Relaxed crystal structures

Ba2GeSiP4 (P42/nnm), relaxed in r2SCAN:
{"group": "P4_2/nnm", "origin": 2, "cell": {"a": 9.699, "c": 5.759}, "sites": [["Ba", "4e", 0, 0, 0.5], ["Ge", "2a", 0.25, 0.75, 0.25], ["Si", "2b", 0.75, 0.25, 0.25], ["P", "8m", 0.1217, 0.8783, 0.9916]]}

Ba2GeSiP4 (C2/c), relaxed in r2SCAN:
{"group": "C2/c", "cell": {"a": 10.581, "b": 10.553, "c": 14.822, "beta": 100.22}, "sites": [["Ba", "8f", 0.4549, 0.1959, 0.1042], ["Ba", "8f", 0.2207, 0.0693, 0.6124], ["Ge", "8f", 0.3954, 0.1892, 0.8331], ["Si", "8f", 0.1437, 0.063, 0.3349], ["P", "4e", 0, 0.9352, 0.25], ["P", "4e", 0, 0.4512, 0.25], ["P", "8f", 0.2149, 0.4355, 0.073], ["P", "8f", 0.2588, 0.1807, 0.253], ["P", "8f", 0.4504, 0.3127, 0.5708]]}

Ba2GeSiP4 (C2), relaxed in r2SCAN:
{"group": "C2", "cell": {"a": 7.225, "b": 11.11, "c": 5.832, "beta": 116.16}, "sites": [["Ba", "2a", 0, 0.357, 0], ["Ba", "2b", 0, 0.626, 0.5], ["Si", "2a", 0, -0.0171, 0], ["Ge", "2b", 0, 0.0014, 0.5], ["P", "4c", 0.1934, 0.1041, 0.88], ["P", "4c", 0.19, 0.8771, 0.3602]]}

Ba2GeSiP4 (I-4), relaxed in r2SCAN:
{"group": "I-4", "cell": {"a": 7.15, "c": 7.925}, "sites": [["Si", "2a", 0, 0, 0], ["Ge", "2c", 0, 0.5, 0.25], ["Ba", "2b", 0, 0, 0.5], ["Ba", "2d", 0, 0.5, 0.75], ["P", "8g", 0.1487, 0.2449, 0.1194]]}

Ba2GeSiP4 (Pbca), relaxed in r2SCAN:
{"group": "Pbca", "cell": {"a": 6.337, "b": 12.727, "c": 20.142}, "sites": [["Ba", "8c", 0.7697, 0.047, 0.066], ["Ba", "8c", 0.8871, 0.2764, 0.1843], ["Ge", "8c", 0.2557, 0.0176, 0.1859], ["Si", "8c", 0.3216, 0.2684, 0.0618], ["P", "8c", 0.6591, 0.3008, 0.0281], ["P", "8c", 0.1752, 0.4273, 0.087], ["P", "8c", 0.9068, 0.9769, 0.2122], ["P", "8c", 0.3767, 0.1865, 0.1615]]}

Ba2GeSiP4 (P1), relaxed in r2SCAN:
{"group": "P1", "cell": {"a": 4.931, "b": 6.974, "c": 7.461, "alpha": 64.42, "beta": 65.89, "gamma": 74.12}, "sites": [["Si", "1a", 0, 0, 0], ["P", "1a", 0.2114, 1.1444, 0.1321], ["P", "1a", -0.084, 0.2672, 0.711], ["P", "1a", 0.5524, -0.0527, 0.2667], ["P", "1a", 1.241, 0.6788, 1.0034], ["Ge", "1a", 0.411, 0.42, 0.8083], ["Ba", "1a", 0.608, 0.4313, 0.3169], ["Ba", "1a", 0.9136, -0.1891, 0.6416]]}

Ba2GeSiP4 (P-1), relaxed in r2SCAN:
{"group": "P-1", "cell": {"a": 5.059, "b": 13.119, "c": 7.365, "alpha": 74.55, "beta": 64.99, "gamma": 94.96}, "sites": [["Si", "2i", -0.1088, 0.2081, 0.0535], ["P", "2i", 0.1762, 0.2784, 0.191], ["P", "2i", 0.9285, 0.3397, 0.7703], ["P", "2i", 0.4137, 0.1741, 0.3162], ["P", "2i", 0.0711, 0.0574, 0.0656], ["Ge", "2i", 0.5212, 0.4268, 0.8903], ["Ba", "2i", 0.6597, 0.3929, 0.4118], ["Ba", "2i", 0.3128, 0.9138, 0.3422]]}

Ba2GeSiP4 (P41212), relaxed in r2SCAN:
{"group": "P4_12_12", "cell": {"a": 7.482, "c": 29.116}, "sites": [["Si", "8b", 0.128, 0.371, 0.043], ["Ge", "8b", 0.6231, 0.3707, 0.0412], ["P", "4a", 0.1221, 0.1221, 0], ["P", "4a", 0.6368, 0.6368, 0], ["P", "8b", 0.1113, 0.6267, 0.0031], ["P", "8b", 0.3708, 0.367, 0.0898], ["P", "8b", 0.8807, 0.3588, 0.0885], ["Ba", "8b", 0.8738, 0.8918, 0.0728], ["Ba", "8b", 0.3741, 0.8721, 0.0688]]}

Ba2GeSiP4 (P2/c), relaxed in r2SCAN:
{"group": "P2/c", "cell": {"a": 10.566, "b": 10.563, "c": 14.83, "beta": 100.23}, "sites": [["Ba", "4g", 0.4622, 0.1867, 0.1043], ["Ba", "4g", 0.9646, 0.6887, 0.1058], ["Ba", "4g", 0.2137, 0.0622, 0.6121], ["Ba", "4g", 0.7178, 0.5639, 0.6105], ["Si", "4g", 0.1431, 0.0661, 0.3337], ["Si", "4g", 0.8991, 0.3094, 0.3338], ["Ge", "4g", 0.6469, 0.5607, 0.3341], ["Ge", "4g", 0.3953, 0.8134, 0.3347], ["P", "2e", 0, 0.9353, 0.25], ["P", "2e", 0, 0.4407, 0.25], ["P", "2f", 0.5, 0.4242, 0.25], ["P", "2f", 0.5, 0.9496, 0.25], ["P", "4g", 0.2532, 0.1879, 0.25], ["P", "4g", 0.7619, 0.6871, 0.2496], ["P", "4g", 0.0453, 0.1879, 0.4275], ["P", "4g", 0.5454, 0.6865, 0.431], ["P", "4g", 0.2888, 0.9435, 0.4269], ["P", "4g", 0.7987, 0.4315, 0.4268]]}

Ba2GeSiP4 (P21/m), relaxed in r2SCAN:
{"group": "P2_1/m", "cell": {"a": 7.035, "b": 3.867, "c": 14.838, "beta": 90.16}, "sites": [["Ba", "2e", 0.7241, 0.75, 0.3866], ["Ba", "2e", 0.2217, 0.75, 0.1182], ["Si", "2e", 0.2648, 0.25, 0.3442], ["Ge", "2e", 0.7642, 0.25, 0.1564], ["P", "2e", 0.9817, 0.25, 0.2742], ["P", "2e", 0.474, 0.25, 0.2322], ["P", "2e", 0.2601, 0.75, 0.4328], ["P", "2e", 0.757, 0.75, 0.063]]}

Ba2GeSiP4 (P1), relaxed in r2SCAN:
{"group": "P1", "cell": {"a": 7.154, "b": 3.883, "c": 8.311, "alpha": 74.41, "beta": 67.78, "gamma": 88.93}, "sites": [["Si", "1a", 0.874, 0.953, 0.094], ["Ge", "1a", 0.1874, 0.0738, 0.8254], ["P", "1a", 0.8634, 0.359, 0.2626], ["P", "1a", 0.2127, 0.6813, 0.6419], ["P", "1a", 0.3875, 0.1118, -0.0126], ["P", "1a", 0.6932, 0.9468, 0.9267], ["Ba", "1a", 0.3735, 0.3957, 0.2865], ["Ba", "1a", 0.7007, 0.6541, 0.6283]]}
